Relaxed structures: P6/mmm VB2(10-11) on P63/mmc Ti3AlC2(0001)

4 cells of VB2(10-11) on 6 of Ti3AlC2(0001), with [1-210] along [11-20]; the film is strained by +2.7% and +0.4% in the plane and −0.3% along its normal. The learned potential PET-MAD placed the film on the substrate, for up to three pairs of terminations. DFT then relaxed up to 6 Å on each side of the interface, with the rest of the substrate held and the rest of the film rigid, and the same atoms of each slab alone.

The interface (12 Al, 48 B, 24 C, 36 Ti and 24 V atoms), relaxed in r2SCAN+rVV10:
144
Lattice="3.0669 0 0 0 15.9363 0 0 0 43.2" pbc="T T F"
Al 1.537 2.654 7.333
Al 0.004 5.311 7.333
Al 1.537 7.967 7.333
Al 0.004 10.623 7.333
Al 1.537 13.279 7.333
Al 0.004 15.935 7.333
Ti 3.066 1.77 9.572
Ti 1.532 4.426 9.572
Ti 3.066 7.082 9.572
Ti 1.532 9.738 9.572
Ti 3.066 12.394 9.572
Ti 1.532 15.05 9.572
C 1.533 0.884 10.661
C 3.066 3.54 10.661
C 1.533 6.196 10.661
C 3.066 8.852 10.661
C 1.533 11.508 10.661
C 3.066 14.164 10.661
Ti 3.065 0 11.941
Ti 1.532 2.656 11.941
Ti 3.065 5.312 11.941
Ti 1.532 7.968 11.941
Ti 3.065 10.624 11.941
Ti 1.532 13.28 11.941
C 0 1.771 13.23
C 1.534 4.427 13.23
C 0 7.083 13.23
C 1.534 9.739 13.23
C 0 12.395 13.23
C 1.534 15.051 13.23
Ti 1.534 0.885 14.308
Ti 0 3.541 14.308
Ti 1.534 6.197 14.308
Ti 0 8.854 14.308
Ti 1.534 11.51 14.308
Ti 0 14.166 14.308
Al 0 0 16.589
Al 1.534 2.656 16.589
Al 0 5.312 16.589
Al 1.534 7.968 16.589
Al 0 10.624 16.589
Al 1.534 13.28 16.589
Ti 1.534 0.885 18.869
Ti 0 3.541 18.869
Ti 1.534 6.197 18.869
Ti 0 8.854 18.869
Ti 1.534 11.51 18.869
Ti 0 14.166 18.869
C 1.534 4.418 19.944
C 0 7.081 19.936
C 1.534 9.739 19.921
C 0 12.403 19.933
C 0 1.764 19.961
C 1.534 15.058 19.968
Ti 0 5.313 21.211
Ti 1.534 7.973 21.209
Ti 0 10.62 21.192
Ti 1.534 13.291 21.25
Ti 0.001 0.005 21.302
Ti 1.534 2.638 21.274
C 1.534 11.492 22.428
C 0.001 3.555 22.514
C 1.534 6.225 22.493
C 0 8.862 22.483
C 1.534 0.878 22.612
C 0.001 14.128 22.566
Ti 1.533 9.76 23.53
Ti 1.534 4.488 23.562
Ti 0 7.094 23.577
Ti 0 12.277 23.568
Ti 0.001 1.833 23.73
Ti 1.535 15.001 23.709
B 1.537 11.306 25.43
B 1.537 3.137 25.47
B 0.003 15.294 25.543
B 0.004 7.245 25.752
B 1.538 6.566 25.93
B 0.004 10.645 25.857
V 0.004 4.89 25.965
V 1.538 8.845 25.989
V 0.004 13.012 26.012
V 1.537 0.964 26.086
B 0.003 2.624 26.129
B 1.537 14.687 26.143
B 0.004 9.556 27.444
B 1.537 5.517 27.468
B 1.537 13.545 27.515
B 0.004 1.565 27.551
V 1.537 3.278 27.834
V 1.538 11.267 27.764
V 0.004 7.25 27.879
V 0.004 15.254 27.857
B 0.004 4.981 28.138
B 1.538 8.979 28.12
B 0.004 12.966 28.147
B 1.537 1.013 28.199
B 1.538 7.846 29.449
B 0.004 11.813 29.437
B 0.004 3.854 29.456
B 1.538 15.802 29.478
V 0.004 1.591 29.808
V 1.537 5.571 29.779
V 0.004 9.565 29.773
V 1.537 13.531 29.791
B 1.538 3.297 30.1
B 0.004 7.281 30.1
B 1.538 11.265 30.1
B 0.004 15.249 30.1
B 1.537 2.163 31.407
B 0.003 6.147 31.407
B 1.537 10.131 31.407
B 0.003 14.115 31.407
V 0.004 3.876 31.73
V 1.537 7.86 31.73
V 0.004 11.844 31.73
V 1.537 15.828 31.73
B 0.003 1.615 32.047
B 1.537 5.599 32.047
B 0.003 9.584 32.047
B 1.537 13.568 32.047
B 0.002 0.492 33.359
B 1.536 4.476 33.359
B 0.002 8.46 33.359
B 1.536 12.444 33.359
V 1.536 2.204 33.644
V 0.003 6.188 33.644
V 1.536 10.172 33.644
V 0.003 14.156 33.644
B 0.002 3.918 34.016
B 1.536 7.902 34.016
B 0.002 11.886 34.016
B 1.536 15.87 34.016
V 0.002 0.578 35.511
B 0.002 2.843 35.511
V 1.535 4.562 35.511
B 1.535 6.827 35.511
V 0.002 8.546 35.511
B 0.002 10.811 35.511
V 1.535 12.53 35.511
B 1.535 14.795 35.511
B 1.536 2.215 35.911
B 0.003 6.199 35.911
B 1.536 10.183 35.911
B 0.003 14.167 35.911

The strained slab of P6/mmm VB2(10-11) alone (48 B and 24 V atoms), relaxed in r2SCAN+rVV10:
72
Lattice="3.0669 0 0 0 15.9363 0 0 0 24" pbc="T T F"
B 1.542 3.269 6.844
B 0.008 7.254 6.844
B 1.542 11.238 6.844
B 0.008 15.222 6.844
V 1.542 0.949 7.241
B 0.008 2.659 7.199
V 0.008 4.933 7.241
B 1.542 6.644 7.199
V 1.542 8.917 7.241
B 0.008 10.628 7.199
V 0.008 12.901 7.241
B 1.542 14.612 7.199
B 0.008 1.588 8.72
B 1.542 5.572 8.72
B 0.008 9.556 8.72
B 1.542 13.54 8.72
V 1.542 3.298 9.106
V 0.008 7.282 9.106
V 1.542 11.266 9.106
V 0.008 15.25 9.106
B 1.542 1.021 9.395
B 0.008 5.005 9.395
B 1.542 8.989 9.395
B 0.008 12.973 9.395
B 0.009 3.87 10.7
B 1.542 7.854 10.7
B 0.009 11.838 10.7
B 1.542 15.822 10.7
V 0.008 1.6 11.032
V 1.542 5.584 11.032
V 0.008 9.568 11.032
V 1.542 13.552 11.032
B 1.542 3.312 11.343
B 0.009 7.296 11.343
B 1.542 11.28 11.343
B 0.009 15.264 11.343
B 1.541 2.178 12.65
B 0.008 6.162 12.65
B 1.541 10.146 12.65
B 0.008 14.13 12.65
V 0.008 3.891 12.973
V 1.542 7.875 12.973
V 0.008 11.859 12.973
V 1.542 15.843 12.973
B 0.008 1.63 13.291
B 1.541 5.614 13.291
B 0.008 9.598 13.291
B 1.541 13.582 13.291
B 0.007 0.507 14.603
B 1.54 4.491 14.603
B 0.007 8.475 14.603
B 1.54 12.459 14.603
V 1.541 2.218 14.887
V 0.007 6.202 14.887
V 1.541 10.186 14.887
V 0.007 14.17 14.887
B 0.007 3.932 15.259
B 1.54 7.917 15.259
B 0.007 11.901 15.259
B 1.54 15.885 15.259
V 0.006 0.593 16.754
B 0.006 2.858 16.755
V 1.54 4.577 16.754
B 1.539 6.842 16.755
V 0.006 8.561 16.754
B 0.006 10.826 16.755
V 1.54 12.545 16.754
B 1.539 14.81 16.755
B 1.54 2.23 17.154
B 0.007 6.214 17.154
B 1.54 10.198 17.154
B 0.007 14.182 17.154
